Relaxed crystal structures

AcNbO3 (Pm-3m), relaxed in r2SCAN:
{"group": "Pm-3m", "cell": {"a": 4.11}, "sites": [["Ac", "1a", 0, 0, 0], ["Nb", "1b", 0.5, 0.5, 0.5], ["O", "3c", 0, 0.5, 0.5]]}

PbNbO3 (Pm-3m), relaxed in r2SCAN:
{"group": "Pm-3m", "cell": {"a": 4.058}, "sites": [["Pb", "1a", 0, 0, 0], ["Nb", "1b", 0.5, 0.5, 0.5], ["O", "3c", 0, 0.5, 0.5]]}
